Relaxed crystal structures

V3PtN (Pm-3m), relaxed in r2SCAN:
{"group": "Pm-3m", "cell": {"a": 3.941}, "sites": [["V", "3c", 0, 0.5, 0.5], ["Pt", "1a", 0, 0, 0], ["N", "1b", 0.5, 0.5, 0.5]]}

V3OsN (Pm-3m), relaxed in r2SCAN:
{"group": "Pm-3m", "cell": {"a": 3.896}, "sites": [["V", "3c", 0, 0.5, 0.5], ["Os", "1a", 0, 0, 0], ["N", "1b", 0.5, 0.5, 0.5]]}

V3RhN (Pm-3m), relaxed in r2SCAN:
{"group": "Pm-3m", "cell": {"a": 3.9}, "sites": [["V", "3c", 0, 0.5, 0.5], ["Rh", "1a", 0, 0, 0], ["N", "1b", 0.5, 0.5, 0.5]]}

ZrBi3N (P2/m), relaxed in r2SCAN:
{"group": "P2/m", "cell": {"a": 4.601, "b": 4.567, "c": 75.318, "beta": 87.9}, "sites": [["Bi", "2m", 0.9925, 0, 0.0201], ["Bi", "2n", 0.5365, 0.5, 0.0249], ["Bi", "2m", 0.066, 0, 0.0698], ["Bi", "2n", 0.5219, 0.5, 0.0651], ["Bi", "2m", 0.0511, 0, 0.1101], ["Bi", "2n", 0.5955, 0.5, 0.1148], ["Bi", "2m", 0.1269, 0, 0.1598], ["Bi", "2n", 0.582, 0.5, 0.155], ["Bi", "2m", 0.113, 0, 0.2], ["Bi", "2n", 0.6585, 0.5, 0.2047], ["Bi", "2m", 0.1939, 0, 0.2494], ["Bi", "2n", 0.6474, 0.5, 0.245], ["Bi", "2m", 0.1804, 0, 0.2897], ["Bi", "2n", 0.7293, 0.5, 0.2947], ["Bi", "2m", 0.2863, 0, 0.3382], ["Bi", "2n", 0.7364, 0.5, 0.3354], ["Bi", "2m", 0.2272, 0, 0.3788], ["Bi", "2n", 0.781, 0.5, 0.3821], ["Zr", "2m", 0.2965, 0, 0.4241], ["Zr", "2n", 0.7963, 0.5, 0.4235], ["Zr", "2m", 0.7775, 0, 0.4544], ["Zr", "2n", 0.2774, 0.5, 0.4545], ["Zr", "2m", 0.2594, 0, 0.4842], ["Zr", "2n", 0.7592, 0.5, 0.4845], ["N", "2m", 0.7953, 0, 0.4244], ["N", "2n", 0.2942, 0.5, 0.4245], ["N", "2m", 0.278, 0, 0.4532], ["N", "2n", 0.7779, 0.5, 0.4534], ["N", "2m", 0.7588, 0, 0.4854], ["N", "2n", 0.2588, 0.5, 0.4853]]}

BSb3N (P321), relaxed in r2SCAN:
{"group": "P321", "cell": {"a": 4.301, "c": 22.302}, "sites": [["Sb", "1a", 0, 0, 0], ["Sb", "2d", "1/3", "2/3", 0.0845], ["Sb", "2d", "1/3", "2/3", 0.8406], ["Sb", "2c", 0, 0, 0.2587], ["Sb", "2d", "1/3", "2/3", 0.3291], ["B", "3f", 0.3334, 0, 0.5], ["N", "3f", 0.6667, 0, 0.5]]}

BSb3N (P321), relaxed in r2SCAN:
{"group": "P321", "cell": {"a": 4.321, "c": 63.891}, "sites": [["Sb", "1a", 0, 0, 0], ["Sb", "2d", "1/3", "2/3", 0.0278], ["Sb", "2d", "1/3", "2/3", 0.9416], ["Sb", "2c", 0, 0, 0.0842], ["Sb", "2d", "1/3", "2/3", 0.118], ["Sb", "2d", "1/3", "2/3", 0.8574], ["Sb", "2c", 0, 0, 0.1787], ["Sb", "2d", "1/3", "2/3", 0.2027], ["Sb", "2d", "1/3", "2/3", 0.7604], ["Sb", "2c", 0, 0, 0.2634], ["Sb", "2d", "1/3", "2/3", 0.3007], ["Sb", "2d", "1/3", "2/3", 0.6756], ["Sb", "2c", 0, 0, 0.3621], ["Sb", "2d", "1/3", "2/3", 0.3859], ["B", "3f", 0.3333, 0, 0.5], ["N", "3f", 0.6667, 0, 0.5], ["B", "6g", 0.6666, 0, 0.446], ["N", "6g", 0.3333, 0.0001, 0.446]]}

BSb3N (P321), relaxed in r2SCAN:
{"group": "P321", "cell": {"a": 4.316, "c": 86.116}, "sites": [["Sb", "1a", 0, 0, 0], ["Sb", "2d", "1/3", "2/3", 0.0206], ["Sb", "2d", "1/3", "2/3", 0.9565], ["Sb", "2c", 0, 0, 0.0625], ["Sb", "2d", "1/3", "2/3", 0.0879], ["Sb", "2d", "1/3", "2/3", 0.8939], ["Sb", "2c", 0, 0, 0.1332], ["Sb", "2d", "1/3", "2/3", 0.1509], ["Sb", "2d", "1/3", "2/3", 0.821], ["Sb", "2c", 0, 0, 0.1967], ["Sb", "1b", 0, 0, 0.5], ["Sb", "2d", "1/3", "2/3", 0.5217], ["Sb", "2d", "1/3", "2/3", 0.4586], ["Sb", "2c", 0, 0, 0.5656], ["Sb", "2d", "1/3", "2/3", 0.5841], ["Sb", "2d", "1/3", "2/3", 0.3893], ["Sb", "2c", 0, 0, 0.6286], ["Sb", "2d", "1/3", "2/3", 0.6565], ["Sb", "2d", "1/3", "2/3", 0.3257], ["B", "6g", 0.6667, 0, 0.2412], ["N", "6g", 0.3334, 0, 0.2412], ["B", "6g", 0.3333, 0, 0.2812], ["N", "6g", 0.6667, 0, 0.2812]]}

BSb3N (P321), relaxed in PBEsol:
{"group": "P321", "cell": {"a": 4.314, "c": 83.362}, "sites": [["Sb", "1a", 0, 0, 0], ["Sb", "2d", "1/3", "2/3", 0.0211], ["Sb", "2d", "1/3", "2/3", 0.9564], ["Sb", "2c", 0, 0, 0.0636], ["Sb", "2d", "1/3", "2/3", 0.0875], ["Sb", "2d", "1/3", "2/3", 0.8933], ["Sb", "2c", 0, 0, 0.1319], ["Sb", "2d", "1/3", "2/3", 0.1505], ["Sb", "2d", "1/3", "2/3", 0.8232], ["Sb", "2c", 0, 0, 0.1952], ["Sb", "1b", 0, 0, 0.5], ["Sb", "2d", "1/3", "2/3", 0.5218], ["Sb", "2d", "1/3", "2/3", 0.4578], ["Sb", "2c", 0, 0, 0.5655], ["Sb", "2d", "1/3", "2/3", 0.585], ["Sb", "2d", "1/3", "2/3", 0.3902], ["Sb", "2c", 0, 0, 0.6285], ["Sb", "2d", "1/3", "2/3", 0.6547], ["Sb", "2d", "1/3", "2/3", 0.3269], ["B", "6g", 0.6667, 0, 0.2398], ["N", "6g", 0.3334, 0, 0.2398], ["B", "6g", 0.3333, 0, 0.2823], ["N", "6g", 0.6667, 0, 0.2823]]}

BSb3N (P-3), relaxed in r2SCAN:
{"group": "P-3", "cell": {"a": 4.33, "c": 85.599}, "sites": [["Sb", "2d", "1/3", "2/3", 0.0139], ["Sb", "2c", 0, 0, 0.0315], ["Sb", "2d", "1/3", "2/3", 0.9408], ["Sb", "2d", "1/3", "2/3", 0.0768], ["Sb", "2c", 0, 0, 0.1046], ["Sb", "2d", "1/3", "2/3", 0.8778], ["Sb", "2d", "1/3", "2/3", 0.1499], ["Sb", "2c", 0, 0, 0.1675], ["Sb", "2d", "1/3", "2/3", 0.8047], ["Sb", "2d", "1/3", "2/3", 0.2129], ["Sb", "2c", 0, 0, 0.2406], ["Sb", "2d", "1/3", "2/3", 0.7418], ["Sb", "2d", "1/3", "2/3", 0.286], ["Sb", "2c", 0, 0, 0.3036], ["Sb", "2d", "1/3", "2/3", 0.6685], ["Sb", "2d", "1/3", "2/3", 0.3491], ["Sb", "2c", 0, 0, 0.3772], ["Sb", "2d", "1/3", "2/3", 0.6051], ["B", "6g", 0.6667, 0, 0.4397], ["N", "6g", 0.3333, 0, 0.4397], ["B", "6g", 0.3333, 0, 0.4799], ["N", "6g", 0.6667, 0, 0.4799]]}

BSb3N (P2), relaxed in r2SCAN:
{"group": "P2", "cell": {"a": 5.005, "b": 4.315, "c": 67.326, "beta": 91.04}, "sites": [["Sb", "2e", 0.0621, -0.0025, 0.0208], ["Sb", "2e", 0.4481, 0.4975, 0.0208], ["Sb", "2e", 0.9583, 0.4987, 0.0721], ["Sb", "2e", 0.5723, -0.0013, 0.0721], ["Sb", "2e", 0.0826, 0.4987, 0.1137], ["Sb", "2e", 0.4685, -0.0013, 0.1137], ["Sb", "2e", 0.9795, -0.0001, 0.1649], ["Sb", "2e", 0.5935, 0.4999, 0.1649], ["Sb", "2e", 0.1038, -0.0001, 0.2066], ["Sb", "2e", 0.4897, 0.4999, 0.2066], ["Sb", "2e", 1.0015, 0.5, 0.2578], ["Sb", "2e", 0.6155, 0, 0.2578], ["Sb", "2e", 0.1259, 0.5, 0.2994], ["Sb", "2e", 0.5116, 0, 0.2994], ["Sb", "2e", 1.0253, 0, 0.3507], ["Sb", "2e", 0.6389, 0.5, 0.3506], ["Sb", "2e", 0.1486, -0.0005, 0.3922], ["Sb", "2e", 0.5361, 0.4995, 0.3921], ["B", "1b", 0, 0.4017, 0.5], ["B", "1d", 0.5, 0.4017, 0.5], ["B", "2e", 0.25, 0.9017, 0.5], ["N", "1b", 0, 0.7353, 0.5], ["N", "1d", 0.5, 0.7353, 0.5], ["N", "2e", 0.25, 0.2353, 0.5], ["N", "2e", -0.0133, 0.3996, 0.4488], ["N", "2e", 0.4867, 0.3995, 0.4489], ["N", "2e", 0.2368, 0.8995, 0.4489], ["N", "2e", 0.7368, 0.8996, 0.4488], ["B", "2e", -0.0133, 0.7331, 0.4488], ["B", "2e", 0.4869, 0.7332, 0.4488], ["B", "2e", 0.2367, 0.2332, 0.4488], ["B", "2e", 0.7368, 0.2331, 0.4488]]}
